Relaxed structures from a DFT study of these cases:
- atomic C on the Si-terminated IrSi(011) surface; axes b < a < c, 1.3 C atoms/nm²
- subsurface interstitial C under the Si-terminated IrSi(011) surface; axes b < a < c, 1.3 C atoms/nm²
- inward diffusion of C at the Si-terminated IrSi(011) surface; axes b < a < c, 1.3 C atoms/nm²
- outward diffusion of C at the Si-terminated IrSi(011) surface; axes b < a < c, 1.3 C atoms/nm²
- the transition state for diffusion of C into the Si-terminated IrSi(011) surface; axes b < a < c, 1.3 C atoms/nm²

They can include metastable forms, forms that only their symmetry keeps from distorting, and reference structures, such as a clean host or a free molecule. Many lattices were held, and may come from another functional. Learned potentials proposed many of the starting structures, and made any amorphous part.

A slab (1 C, 32 Ir and 32 Si atoms), relaxed in rev-vdW-DF2 with the first 20 atoms held:
65
Lattice="9.0045 0 0 -2.1388 8.7468 0 0 0 24.1" pbc="T T F"
Si 1.628 0.965 5.5
Si 7.384 2.563 5.5
Si 5.061 5.339 5.5
Si 1.812 6.936 5.5
Ir 3.87 0.513 6.288
Ir 8.356 0.492 6.288
Ir 2.784 4.865 6.288
Ir 7.303 4.887 6.288
Ir 0.675 2.987 6.55
Ir 5.194 3.008 6.55
Ir -0.377 7.381 6.55
Ir 4.108 7.36 6.55
Si 6.166 0.937 7.338
Si 2.918 2.535 7.338
Si 0.594 5.311 7.338
Si 6.351 6.908 7.338
Si 2.835 0.018 8.418
Si 8.591 1.615 8.418
Si 6.268 4.391 8.418
Si 3.02 5.989 8.418
Ir -0.477 3.929 9.247
Ir 4.002 3.908 9.232
Ir 2.962 8.302 9.236
Ir -1.575 8.285 9.257
Ir 6.419 2.066 9.433
Ir 5.31 6.42 9.445
Ir 1.886 2.022 9.488
Ir 0.841 6.429 9.467
Si 4.164 1.588 10.198
Si 1.797 4.347 10.246
Si -1.446 5.957 10.234
Si 7.372 0.005 10.264
Si 4.208 5.12 11.315
Si 1.854 7.857 11.333
Si 0.738 0.706 11.358
Si 7.464 3.47 11.35
Ir 5.175 3.009 12.042
Ir -0.423 7.366 12.114
Ir 4.094 7.428 12.115
Ir 0.663 3.018 12.204
Ir 3.039 1.13 12.257
Ir 1.997 5.537 12.32
Ir 6.503 5.487 12.329
Ir 7.556 1.159 12.395
Si 2.995 3.442 13.007
Si 6.385 7.802 13.138
Si 5.285 0.772 13.192
Si -0.286 5.064 13.221
Si -0.086 8.505 14.249
Si 5.494 4.061 14.291
Si 3.073 6.897 14.272
Si -0.378 2.489 14.387
Ir 1.978 2.111 14.786
Ir 5.398 6.425 14.946
Ir 3.228 4.601 15.011
Ir 0.816 6.351 15.006
Ir 4.252 0.169 15.225
Ir 8.819 0.194 15.176
Ir 6.382 1.994 15.189
Ir 7.712 4.496 15.327
Si -1.358 6.888 15.817
Si 4.384 8.416 15.827
Si 4.144 2.503 16.039
Si 0.999 4.127 16.033
C 2.528 3.243 16.576

A slab (1 C, 32 Ir and 32 Si atoms), relaxed in rev-vdW-DF2 with the first 20 atoms held:
65
Lattice="9.0045 0 0 -2.1388 8.7468 0 0 0 24.1" pbc="T T F"
Si 1.628 0.965 5.5
Si 7.384 2.563 5.5
Si 5.061 5.339 5.5
Si 1.812 6.936 5.5
Ir 3.87 0.513 6.288
Ir 8.356 0.492 6.288
Ir 2.784 4.865 6.288
Ir 7.303 4.887 6.288
Ir 0.675 2.987 6.55
Ir 5.194 3.008 6.55
Ir -0.377 7.381 6.55
Ir 4.108 7.36 6.55
Si 6.166 0.937 7.338
Si 2.918 2.535 7.338
Si 0.594 5.311 7.338
Si 6.351 6.908 7.338
Si 2.835 0.018 8.418
Si 8.591 1.615 8.418
Si 6.268 4.391 8.418
Si 3.02 5.989 8.418
Ir -0.484 3.927 9.244
Ir 3.996 3.912 9.199
Ir -1.574 8.284 9.22
Ir 2.943 8.299 9.239
Ir 1.901 2.02 9.445
Ir 5.321 6.396 9.441
Ir 6.393 2.061 9.47
Ir 0.822 6.436 9.464
Si 1.825 4.351 10.214
Si 5.245 8.714 10.224
Si 4.13 1.592 10.293
Si -1.452 5.966 10.285
Si 0.815 0.633 11.346
Si 7.435 3.448 11.339
Si 4.259 4.986 11.338
Si 1.881 7.81 11.341
Ir 0.7 2.988 12.027
Ir 4.14 7.343 12.076
Ir 5.224 2.956 12.25
Ir -0.363 7.343 12.217
Ir 7.608 1.095 12.313
Ir 2.052 5.45 12.321
Ir 3.118 1.075 12.429
Ir 6.538 5.462 12.421
Si -0.202 4.997 13.134
Si 5.388 0.609 13.188
Si 2.97 3.399 13.221
Si 6.378 7.783 13.24
Si -0.193 2.405 14.203
Si 3.193 6.755 14.228
Si 5.509 4.087 14.363
Si -0.03 8.439 14.361
Ir 0.89 6.271 14.97
Ir 6.535 1.893 15.05
Ir 2.046 1.993 15.106
Ir 5.457 6.365 15.116
Ir 4.334 0.036 15.217
Ir 7.786 4.434 15.177
Ir 8.873 0.186 15.313
Ir 3.313 4.498 15.311
Si 4.31 2.381 15.866
Si 0.992 3.987 15.862
Si -1.301 6.799 15.876
C 7.159 0.543 16.267
Si 3.991 7.742 16.444

A slab (1 C, 32 Ir and 32 Si atoms), relaxed in rev-vdW-DF2 with the first 20 atoms held:
65
Lattice="9.0045 0 0 -2.1388 8.7468 0 0 0 24.1" pbc="T T F"
Si 1.628 0.965 5.5
Si 7.384 2.563 5.5
Si 5.061 5.339 5.5
Si 1.812 6.936 5.5
Ir 3.87 0.513 6.288
Ir 8.356 0.492 6.288
Ir 2.784 4.865 6.288
Ir 7.303 4.887 6.288
Ir 0.675 2.987 6.55
Ir 5.194 3.008 6.55
Ir -0.377 7.381 6.55
Ir 4.108 7.36 6.55
Si 6.166 0.937 7.338
Si 2.918 2.535 7.338
Si 0.594 5.311 7.338
Si 6.351 6.908 7.338
Si 2.835 0.018 8.418
Si 8.591 1.615 8.418
Si 6.268 4.391 8.418
Si 3.02 5.989 8.418
Ir -0.47 3.935 9.231
Ir -1.58 8.283 9.223
Ir 2.963 8.306 9.218
Ir 4.002 3.919 9.254
Ir 0.848 6.439 9.449
Ir 1.896 2.027 9.481
Ir 6.424 2.067 9.456
Ir 5.319 6.399 9.491
Si 4.174 1.595 10.203
Si -1.418 5.959 10.219
Si 1.804 4.367 10.256
Si 5.218 8.712 10.252
Si 0.724 0.717 11.316
Si 7.427 3.49 11.338
Si 1.908 7.832 11.339
Si 4.193 5.086 11.367
Ir -0.413 7.405 12.04
Ir 0.653 3.022 12.101
Ir 5.158 3.013 12.114
Ir 3.022 1.15 12.217
Ir 4.091 7.378 12.247
Ir 7.547 1.132 12.325
Ir 6.49 5.523 12.295
Ir 1.99 5.509 12.379
Si 5.24 0.681 13.209
Si 2.954 3.41 13.161
Si -0.262 5.12 13.197
Si 6.451 7.87 13.194
Si -0.338 2.471 14.209
Si 0.094 8.242 14.218
Si 5.472 4.077 14.285
Si 3.144 6.694 14.419
Ir 2.256 1.739 14.938
Ir 5.538 6.43 14.925
Ir 6.446 1.921 15.011
Ir 7.711 4.478 15.204
Ir 0.897 6.227 15.214
Ir 3.217 4.4 15.288
Ir 4.401 0.014 15.354
Ir -0.047 0.209 15.449
Si 4.521 8.375 15.838
Si 4.324 2.407 15.933
Si -1.281 6.799 15.93
C 0.658 2.056 16.034
Si 0.916 3.907 16.104

A slab (1 C, 32 Ir and 32 Si atoms), relaxed in rev-vdW-DF2 with the first 20 atoms held:
65
Lattice="9.0045 0 0 -2.1388 8.7468 0 0 0 24.1" pbc="T T F"
Si 1.628 0.965 5.5
Si 7.384 2.563 5.5
Si 5.061 5.339 5.5
Si 1.812 6.936 5.5
Ir 3.87 0.513 6.288
Ir 8.356 0.492 6.288
Ir 2.784 4.865 6.288
Ir 7.303 4.887 6.288
Ir 0.675 2.987 6.55
Ir 5.194 3.008 6.55
Ir -0.377 7.381 6.55
Ir 4.108 7.36 6.55
Si 6.166 0.937 7.338
Si 2.918 2.535 7.338
Si 0.594 5.311 7.338
Si 6.351 6.908 7.338
Si 2.835 0.018 8.418
Si 8.591 1.615 8.418
Si 6.268 4.391 8.418
Si 3.02 5.989 8.418
Ir -0.488 3.948 9.171
Ir -1.571 8.309 9.227
Ir 2.943 8.302 9.203
Ir 4.035 3.909 9.291
Ir 6.419 2.056 9.429
Ir 0.826 6.436 9.444
Ir 1.899 2.047 9.472
Ir 5.329 6.43 9.469
Si 4.145 1.558 10.222
Si 1.796 4.365 10.314
Si -1.429 5.968 10.278
Si 5.231 8.737 10.288
Si 7.621 3.431 11.308
Si 1.972 7.71 11.317
Si 0.877 0.583 11.364
Si 4.268 5.067 11.357
Ir 5.254 2.97 12.021
Ir 0.752 2.887 12.24
Ir -0.262 7.291 12.232
Ir 3.146 1.071 12.336
Ir 4.192 7.294 12.251
Ir 6.631 5.414 12.419
Ir 7.684 0.965 12.466
Ir 2.12 5.371 12.472
Si 5.174 0.321 13.308
Si 3.072 3.32 13.261
Si -0.152 4.948 13.284
Si 6.561 7.691 13.317
C 6.182 1.984 13.442
Si 5.753 4.007 14.396
Si 0.184 8.328 14.411
Si -0.004 2.293 14.457
Si 3.379 6.659 14.473
Ir 2.286 1.872 15.165
Ir 1.105 6.169 15.17
Ir 5.695 6.282 15.182
Ir 6.675 1.848 15.303
Ir 3.547 4.378 15.321
Ir 0.077 0.042 15.39
Ir -1.012 4.33 15.399
Ir 2.414 8.696 15.513
Si 1.255 3.89 15.96
Si -1.062 6.699 15.957
Si 4.47 2.332 16.061
Si 4.681 8.226 16.064

A slab (1 C, 32 Ir and 32 Si atoms), relaxed in rev-vdW-DF2 with the first 20 atoms held:
65
Lattice="9.0045 0 0 -2.1388 8.7468 0 0 0 24.1" pbc="T T F"
Si 1.628 0.965 5.5
Si 7.384 2.563 5.5
Si 5.061 5.339 5.5
Si 1.812 6.936 5.5
Ir 3.87 0.513 6.288
Ir 8.356 0.492 6.288
Ir 2.784 4.865 6.288
Ir 7.303 4.887 6.288
Ir 0.675 2.987 6.55
Ir 5.194 3.008 6.55
Ir -0.377 7.381 6.55
Ir 4.108 7.36 6.55
Si 6.166 0.937 7.338
Si 2.918 2.535 7.338
Si 0.594 5.311 7.338
Si 6.351 6.908 7.338
Si 2.835 0.018 8.418
Si 8.591 1.615 8.418
Si 6.268 4.391 8.418
Si 3.02 5.989 8.418
Ir -0.47 3.924 9.226
Ir 4.011 3.918 9.206
Ir -1.603 8.308 9.21
Ir 2.941 8.298 9.226
Ir 1.906 2.021 9.439
Ir 6.386 2.051 9.438
Ir 0.818 6.444 9.456
Ir 5.329 6.42 9.47
Si 1.846 4.369 10.217
Si 4.13 1.566 10.289
Si -1.433 5.957 10.296
Si 7.384 0.025 10.379
Si 0.937 0.496 11.342
Si 7.487 3.341 11.295
Si 4.313 4.978 11.34
Si 1.995 7.744 11.36
Ir 0.739 2.902 11.988
Ir 5.289 2.865 12.172
Ir 4.245 7.319 12.21
Ir -0.241 7.212 12.288
Ir 3.173 1.009 12.432
Ir 6.611 5.341 12.403
Ir 2.125 5.356 12.376
Ir 7.858 1.025 12.696
Si 3.08 3.316 13.19
Si -0.179 4.857 13.222
Si 5.443 0.592 13.263
Si 6.538 7.602 13.272
C 0.259 2.208 13.758
Si 3.171 6.657 14.315
Si 5.565 3.888 14.361
Si -0.023 8.34 14.399
Ir 1.972 1.877 15.049
Ir 0.893 6.186 14.995
Ir 5.464 6.223 15.042
Ir 6.421 1.793 15.272
Ir 3.328 4.369 15.28
Ir 7.742 4.377 15.327
Ir 2.198 8.718 15.284
Ir 6.757 8.649 15.429
Si -0.311 2.262 15.626
Si 4.411 8.165 15.915
Si 4.245 2.307 15.97
Si -1.259 6.639 15.979
Si 1.125 4.121 16.086

A slab (1 C, 32 Ir and 32 Si atoms), relaxed in rev-vdW-DF2 with the first 20 atoms held:
65
Lattice="9.0045 0 0 -2.1388 8.7468 0 0 0 24.1" pbc="T T F"
Si 1.628 0.965 5.5
Si 7.384 2.563 5.5
Si 5.061 5.339 5.5
Si 1.812 6.936 5.5
Ir 3.87 0.513 6.288
Ir 8.356 0.492 6.288
Ir 2.784 4.865 6.288
Ir 7.303 4.887 6.288
Ir 0.675 2.987 6.55
Ir 5.194 3.008 6.55
Ir -0.377 7.381 6.55
Ir 4.108 7.36 6.55
Si 6.166 0.937 7.338
Si 2.918 2.535 7.338
Si 0.594 5.311 7.338
Si 6.351 6.908 7.338
Si 2.835 0.018 8.418
Si 8.591 1.615 8.418
Si 6.268 4.391 8.418
Si 3.02 5.989 8.418
Ir -0.515 3.946 9.225
Ir 4.006 3.893 9.162
Ir -1.574 8.291 9.227
Ir 2.946 8.282 9.257
Ir 1.874 2.03 9.442
Ir 6.42 2.027 9.432
Ir 0.838 6.416 9.497
Ir 5.318 6.426 9.457
Si 1.795 4.317 10.238
Si 4.129 1.555 10.25
Si -1.447 5.977 10.342
Si 5.251 8.735 10.298
Si 4.275 4.997 11.237
Si 0.893 0.591 11.363
Si 7.588 3.406 11.358
Si 1.99 7.78 11.388
Ir 5.305 2.958 12.005
Ir 0.772 2.886 12.242
Ir 4.23 7.23 12.248
Ir 2.087 5.416 12.311
Ir -0.266 7.305 12.279
Ir 3.222 1.044 12.422
Ir 7.662 1.039 12.43
Ir 6.56 5.486 12.588
Si 3.112 3.356 13.055
Si -0.119 4.968 13.205
Si 5.456 0.748 13.299
Si 6.625 7.882 13.348
C 4.859 5.92 13.799
Si 5.765 3.798 14.229
Si -0.144 2.356 14.434
Si 3.223 6.956 14.449
Si 0.112 8.499 14.423
Ir 3.593 4.6 15.007
Ir 1.037 6.284 15.041
Ir 2.236 2.124 15.059
Ir 6.664 1.9 15.322
Ir 7.881 4.476 15.268
Ir 4.479 0.16 15.375
Ir 0.095 0.153 15.456
Ir 5.66 6.483 15.49
Si 1.186 4.064 15.859
Si 4.443 2.535 15.968
Si -1.015 6.834 16.052
Si 4.592 8.433 16.161

A slab (1 C, 32 Ir and 32 Si atoms), relaxed in rev-vdW-DF2 with the first 20 atoms held:
65
Lattice="9.0045 0 0 -2.1388 8.7468 0 0 0 24.1" pbc="T T F"
Si 1.628 0.965 5.5
Si 7.384 2.563 5.5
Si 5.061 5.339 5.5
Si 1.812 6.936 5.5
Ir 3.87 0.513 6.288
Ir 8.356 0.492 6.288
Ir 2.784 4.865 6.288
Ir 7.303 4.887 6.288
Ir 0.675 2.987 6.55
Ir 5.194 3.008 6.55
Ir -0.377 7.381 6.55
Ir 4.108 7.36 6.55
Si 6.166 0.937 7.338
Si 2.918 2.535 7.338
Si 0.594 5.311 7.338
Si 6.351 6.908 7.338
Si 2.835 0.018 8.418
Si 8.591 1.615 8.418
Si 6.268 4.391 8.418
Si 3.02 5.989 8.418
Ir -0.486 3.927 9.248
Ir 4 3.912 9.225
Ir -1.581 8.281 9.175
Ir 2.942 8.299 9.231
Ir 1.886 2.03 9.434
Ir 5.318 6.391 9.445
Ir 6.405 2.052 9.486
Ir 0.822 6.436 9.469
Si 1.831 4.368 10.24
Si 5.243 8.685 10.206
Si 4.125 1.588 10.276
Si -1.44 5.981 10.283
Si 0.823 0.622 11.304
Si 7.439 3.465 11.338
Si 1.904 7.796 11.349
Si 4.261 5.002 11.367
Ir 0.703 2.981 12.013
Ir 4.138 7.332 12.145
Ir 5.228 2.975 12.24
Ir -0.356 7.376 12.233
Ir 7.594 1.075 12.281
Ir 3.131 1.094 12.385
Ir 2.041 5.445 12.379
Ir 6.581 5.48 12.41
Si 5.341 0.594 13.182
Si 2.995 3.395 13.245
Si -0.195 5.005 13.264
Si 6.456 7.835 13.27
Si -0.25 2.309 14.057
Si 3.243 6.693 14.329
Si 5.636 4.089 14.369
Si 0.047 8.36 14.377
Ir 6.489 1.862 14.958
Ir 2.178 1.896 15.092
Ir 5.666 6.404 15.11
Ir 0.953 6.212 15.153
Ir 7.917 4.23 15.331
Ir 3.407 4.472 15.343
Ir 2.289 8.746 15.297
Ir -0.031 0.27 15.507
Si 4.38 2.372 15.892
C 0.336 2.463 15.916
Si 4.531 8.334 15.875
Si -1.187 6.732 15.963
Si 1.249 4.095 16.297

A slab (1 C, 32 Ir and 32 Si atoms), relaxed in rev-vdW-DF2 with the first 20 atoms held:
65
Lattice="9.0045 0 0 -2.1388 8.7468 0 0 0 24.1" pbc="T T F"
Si 1.628 0.965 5.5
Si 7.384 2.563 5.5
Si 5.061 5.339 5.5
Si 1.812 6.936 5.5
Ir 3.87 0.513 6.288
Ir 8.356 0.492 6.288
Ir 2.784 4.865 6.288
Ir 7.303 4.887 6.288
Ir 0.675 2.987 6.55
Ir 5.194 3.008 6.55
Ir -0.377 7.381 6.55
Ir 4.108 7.36 6.55
Si 6.166 0.937 7.338
Si 2.918 2.535 7.338
Si 0.594 5.311 7.338
Si 6.351 6.908 7.338
Si 2.835 0.018 8.418
Si 8.591 1.615 8.418
Si 6.268 4.391 8.418
Si 3.02 5.989 8.418
Ir -0.474 3.934 9.201
Ir 4 3.908 9.234
Ir -1.566 8.3 9.248
Ir 2.957 8.308 9.225
Ir 0.868 6.437 9.448
Ir 1.881 2.041 9.469
Ir 6.408 2.06 9.452
Ir 5.347 6.398 9.525
Si -1.364 5.98 10.156
Si 4.13 1.567 10.252
Si 1.791 4.346 10.268
Si 5.224 8.737 10.271
Si 7.491 3.429 11.317
Si 4.167 5.065 11.325
Si 0.78 0.699 11.36
Si 1.915 7.826 11.36
Ir 5.171 3.005 12.062
Ir -0.391 7.358 12.113
Ir 0.678 2.987 12.23
Ir 6.443 5.534 12.168
Ir 4.126 7.373 12.199
Ir 3.092 1.088 12.359
Ir 7.555 1.144 12.387
Ir 2.042 5.474 12.381
Si 2.983 3.383 13.212
Si -0.183 5.062 13.23
Si 6.425 7.844 13.189
Si 5.315 0.645 13.281
C 6.668 5.158 14.067
Si 0.037 8.274 14.328
Si -0.215 2.213 14.387
Si 5.449 3.66 14.354
Si 3.236 6.65 14.37
Ir 2.11 1.857 15.059
Ir 0.967 6.138 15.166
Ir 6.546 1.767 15.263
Ir 3.397 4.359 15.343
Ir 5.491 6.208 15.259
Ir 6.815 8.696 15.347
Ir 7.86 4.271 15.361
Ir 2.257 8.68 15.358
Si 1.135 3.832 15.95
Si 4.505 8.251 15.997
Si 4.31 2.244 16.085
Si -1.14 6.715 16.084

A slab (1 C, 32 Ir and 32 Si atoms), relaxed in rev-vdW-DF2 with the first 20 atoms held:
65
Lattice="9.0045 0 0 -2.1388 8.7468 0 0 0 24.1" pbc="T T F"
Si 1.628 0.965 5.5
Si 7.384 2.563 5.5
Si 5.061 5.339 5.5
Si 1.812 6.936 5.5
Ir 3.87 0.513 6.288
Ir 8.356 0.492 6.288
Ir 2.784 4.865 6.288
Ir 7.303 4.887 6.288
Ir 0.675 2.987 6.55
Ir 5.194 3.008 6.55
Ir -0.377 7.381 6.55
Ir 4.108 7.36 6.55
Si 6.166 0.937 7.338
Si 2.918 2.535 7.338
Si 0.594 5.311 7.338
Si 6.351 6.908 7.338
Si 2.835 0.018 8.418
Si 8.591 1.615 8.418
Si 6.268 4.391 8.418
Si 3.02 5.989 8.418
Ir 4.008 3.895 9.214
Ir -1.565 8.271 9.239
Ir 2.941 8.3 9.215
Ir -0.513 3.936 9.256
Ir 1.868 2.05 9.443
Ir 0.838 6.406 9.448
Ir 5.3 6.412 9.423
Ir 6.422 2.033 9.475
Si 5.24 8.707 10.23
Si 4.131 1.577 10.272
Si 1.822 4.353 10.261
Si 7.514 5.93 10.326
Si 0.869 0.693 11.32
Si 4.332 5.026 11.328
Si 1.967 7.795 11.33
Si 7.537 3.438 11.388
Ir -0.336 7.319 12.041
Ir 5.241 2.981 12.132
Ir 4.229 7.315 12.149
Ir 0.786 2.943 12.236
Ir 7.604 1.132 12.338
Ir 3.188 1.035 12.406
Ir 2.133 5.464 12.361
Ir 6.628 5.413 12.693
Si 6.5 7.818 13.036
Si 3.058 3.356 13.2
Si -0.045 5.04 13.21
Si 5.412 0.613 13.25
Si 3.327 6.672 14.34
Si 0.034 8.239 14.271
Si -0.271 2.167 14.365
Si 5.515 3.84 14.375
C 6.612 6.327 14.702
Ir 1.995 1.844 15.002
Ir 1.075 6.15 15.108
Ir 6.555 1.796 15.205
Ir 7.727 4.493 15.18
Ir 6.78 8.478 15.269
Ir 2.228 8.73 15.277
Ir 3.35 4.29 15.378
Si 0.976 3.846 15.848
Ir 5.095 6.213 15.864
Si 4.273 2.248 15.963
Si 4.409 8.384 16.131
Si -0.94 6.698 16.27

A slab (1 C, 32 Ir and 32 Si atoms), relaxed in rev-vdW-DF2 with the first 20 atoms held:
65
Lattice="9.0045 0 0 -2.1388 8.7468 0 0 0 24.1" pbc="T T F"
Si 1.628 0.965 5.5
Si 7.384 2.563 5.5
Si 5.061 5.339 5.5
Si 1.812 6.936 5.5
Ir 3.87 0.513 6.288
Ir 8.356 0.492 6.288
Ir 2.784 4.865 6.288
Ir 7.303 4.887 6.288
Ir 0.675 2.987 6.55
Ir 5.194 3.008 6.55
Ir -0.377 7.381 6.55
Ir 4.108 7.36 6.55
Si 6.166 0.937 7.338
Si 2.918 2.535 7.338
Si 0.594 5.311 7.338
Si 6.351 6.908 7.338
Si 2.835 0.018 8.418
Si 8.591 1.615 8.418
Si 6.268 4.391 8.418
Si 3.02 5.989 8.418
Ir -0.492 3.93 9.221
Ir 3.977 3.931 9.223
Ir -1.557 8.297 9.227
Ir 2.964 8.296 9.234
Ir 6.392 2.073 9.434
Ir 0.812 6.434 9.438
Ir 5.344 6.402 9.419
Ir 1.895 2.049 9.464
Si 7.426 0.024 10.232
Si 4.135 1.577 10.274
Si 1.785 4.379 10.349
Si -1.446 5.938 10.265
Si 4.284 4.947 11.349
Si 1.907 7.709 11.318
Si 0.87 0.596 11.36
Si 7.569 3.36 11.356
Ir 4.197 7.313 11.929
Ir 0.801 2.901 12.231
Ir 5.292 2.909 12.215
Ir -0.316 7.254 12.178
Ir 3.184 0.991 12.407
Ir 7.712 1.014 12.418
Ir 6.576 5.402 12.398
Ir 2.066 5.449 12.618
Si 5.442 0.551 13.128
Si 3.077 3.282 13.218
Si 6.479 7.664 13.246
Si -0.234 4.888 13.265
Si 3.735 6.694 14.11
Si 0.026 8.305 14.311
Si -0.191 2.291 14.396
Si 5.709 3.975 14.392
C 1.936 6.467 14.591
Ir 6.509 1.744 15.061
Ir 2.165 1.874 15.095
Ir 3.407 4.456 15.228
Ir 2.307 8.548 15.176
Ir 0.016 0.001 15.304
Ir 5.658 6.217 15.303
Ir 7.934 4.323 15.394
Si 4.36 2.317 15.841
Si 4.566 8.252 15.982
Si 1.111 3.698 16.132
Ir 0.969 6.033 16.141
Si -1.228 6.725 16.218

A slab (1 C, 32 Ir and 32 Si atoms), relaxed in rev-vdW-DF2 with the first 20 atoms held:
65
Lattice="9.0045 0 0 -2.1388 8.7468 0 0 0 24.1" pbc="T T F"
Si 1.628 0.965 5.5
Si 7.384 2.563 5.5
Si 5.061 5.339 5.5
Si 1.812 6.936 5.5
Ir 3.87 0.513 6.288
Ir 8.356 0.492 6.288
Ir 2.784 4.865 6.288
Ir 7.303 4.887 6.288
Ir 0.675 2.987 6.55
Ir 5.194 3.008 6.55
Ir -0.377 7.381 6.55
Ir 4.108 7.36 6.55
Si 6.166 0.937 7.338
Si 2.918 2.535 7.338
Si 0.594 5.311 7.338
Si 6.351 6.908 7.338
Si 2.835 0.018 8.418
Si 8.591 1.615 8.418
Si 6.268 4.391 8.418
Si 3.02 5.989 8.418
Ir -0.492 3.926 9.235
Ir 3.991 3.919 9.215
Ir -1.561 8.282 9.239
Ir 2.953 8.303 9.239
Ir 1.894 2.024 9.447
Ir 6.39 2.074 9.443
Ir 5.328 6.405 9.43
Ir 0.831 6.42 9.482
Si 7.41 0.018 10.235
Si 1.801 4.327 10.235
Si 4.14 1.601 10.271
Si -1.452 5.947 10.268
Si 4.263 4.984 11.34
Si 1.858 7.812 11.33
Si 0.821 0.627 11.368
Si 7.477 3.409 11.354
Ir 4.119 7.372 11.953
Ir 0.713 2.966 12.111
Ir 5.237 2.955 12.239
Ir -0.332 7.301 12.21
Ir 2.039 5.459 12.346
Ir 7.645 1.045 12.402
Ir 3.111 1.101 12.382
Ir 6.531 5.454 12.392
Si 5.344 0.6 13.182
Si -0.222 4.98 13.194
Si 6.436 7.724 13.223
Si 2.997 3.419 13.258
Si 3.465 6.67 14.086
Si -0.213 2.356 14.287
Si 0.072 8.383 14.292
Si 5.565 4.063 14.381
Ir 6.458 1.854 15.012
Ir 2.154 1.94 15.105
Ir 5.587 6.327 15.182
Ir 0.036 0.073 15.269
Ir 7.86 4.4 15.279
Ir 2.267 8.626 15.323
Ir 3.275 4.593 15.374
C 2.308 6.599 15.647
Si 4.329 2.408 15.891
Si 4.602 8.366 15.873
Si 0.961 3.665 16.125
Si -1.289 6.744 16.138
Ir 0.827 5.916 16.519

A slab (1 C, 32 Ir and 32 Si atoms), relaxed in rev-vdW-DF2 with the first 20 atoms held:
65
Lattice="9.0045 0 0 -2.1388 8.7468 0 0 0 24.1" pbc="T T F"
Si 1.628 0.965 5.5
Si 7.384 2.563 5.5
Si 5.061 5.339 5.5
Si 1.812 6.936 5.5
Ir 3.87 0.513 6.288
Ir 8.356 0.492 6.288
Ir 2.784 4.865 6.288
Ir 7.303 4.887 6.288
Ir 0.675 2.987 6.55
Ir 5.194 3.008 6.55
Ir -0.377 7.381 6.55
Ir 4.108 7.36 6.55
Si 6.166 0.937 7.338
Si 2.918 2.535 7.338
Si 0.594 5.311 7.338
Si 6.351 6.908 7.338
Si 2.835 0.018 8.418
Si 8.591 1.615 8.418
Si 6.268 4.391 8.418
Si 3.02 5.989 8.418
Ir -0.492 3.933 9.225
Ir 3.981 3.938 9.227
Ir 2.965 8.304 9.164
Ir -1.55 8.294 9.254
Ir 6.406 2.071 9.442
Ir 5.354 6.403 9.434
Ir 1.903 2.037 9.493
Ir 0.817 6.43 9.457
Si 4.165 1.602 10.243
Si 1.786 4.361 10.342
Si -1.439 5.948 10.297
Si 5.268 8.741 10.252
Si 1.961 7.776 11.241
Si 0.858 0.584 11.387
Si 7.572 3.362 11.359
Si 4.292 4.939 11.361
Ir 4.186 7.264 12.011
Ir 5.318 2.932 12.243
Ir 3.173 1.053 12.322
Ir 0.78 2.895 12.269
Ir -0.214 7.285 12.26
Ir 7.695 0.991 12.423
Ir 6.605 5.43 12.427
Ir 2.029 5.442 12.592
Si 5.421 0.551 13.058
Si 3.082 3.305 13.209
Si -0.283 4.809 13.33
Si 6.377 7.641 13.299
C 1.205 6.979 13.823
Si 3.478 6.622 14.235
Si -0.279 2.252 14.417
Si 5.618 3.96 14.43
Si -0.181 8.341 14.452
Ir 2.194 8.547 15.018
Ir 6.415 1.708 15.051
Ir 2.088 1.874 15.056
Ir 3.325 4.406 15.266
Ir 5.541 6.201 15.321
Ir 7.822 4.257 15.44
Ir 6.714 8.737 15.371
Ir 0.857 6.091 15.525
Si 4.283 2.264 15.859
Si 4.401 8.211 15.965
Si 1.061 3.741 16.05
Si -1.299 6.665 16.165

A slab (1 C, 32 Ir and 32 Si atoms), relaxed in rev-vdW-DF2 with the first 20 atoms held:
65
Lattice="9.0045 0 0 -2.1388 8.7468 0 0 0 24.1" pbc="T T F"
Si 1.628 0.965 5.5
Si 7.384 2.563 5.5
Si 5.061 5.339 5.5
Si 1.812 6.936 5.5
Ir 3.87 0.513 6.288
Ir 8.356 0.492 6.288
Ir 2.784 4.865 6.288
Ir 7.303 4.887 6.288
Ir 0.675 2.987 6.55
Ir 5.194 3.008 6.55
Ir -0.377 7.381 6.55
Ir 4.108 7.36 6.55
Si 6.166 0.937 7.338
Si 2.918 2.535 7.338
Si 0.594 5.311 7.338
Si 6.351 6.908 7.338
Si 2.835 0.018 8.418
Si 8.591 1.615 8.418
Si 6.268 4.391 8.418
Si 3.02 5.989 8.418
Ir -0.49 3.919 9.244
Ir 3.983 3.924 9.197
Ir -1.574 8.296 9.202
Ir 2.951 8.298 9.24
Ir 5.337 6.396 9.427
Ir 1.903 2.025 9.455
Ir 6.38 2.071 9.452
Ir 0.813 6.43 9.453
Si 7.41 0.003 10.236
Si 4.136 1.596 10.303
Si 1.814 4.353 10.271
Si -1.447 5.952 10.29
Si 4.298 4.936 11.341
Si 1.897 7.762 11.334
Si 0.864 0.57 11.356
Si 7.503 3.358 11.354
Ir 4.167 7.328 11.964
Ir 0.76 2.917 12.127
Ir -0.301 7.256 12.228
Ir 5.273 2.913 12.292
Ir 3.164 1.034 12.439
Ir 7.684 0.996 12.407
Ir 2.117 5.388 12.433
Ir 6.578 5.406 12.42
Si 5.401 0.545 13.22
Si -0.194 4.887 13.172
Si 3.06 3.358 13.297
Si 6.483 7.694 13.267
Si 3.55 6.638 14.111
Si -0.189 2.292 14.301
Si 0.066 8.387 14.336
Si 5.607 3.995 14.444
Ir 6.499 1.797 15.074
Ir 2.236 1.934 15.134
Ir 0.915 6.253 15.051
Ir 5.667 6.276 15.208
Ir 0.043 0.094 15.338
Ir 7.901 4.351 15.295
Ir 2.427 8.476 15.398
Ir 3.331 4.595 15.491
Si 4.696 8.301 15.949
Si 4.389 2.319 15.961
Si 1.052 3.776 15.957
C 2.568 6.49 16.046
Si -1.162 6.722 16.017
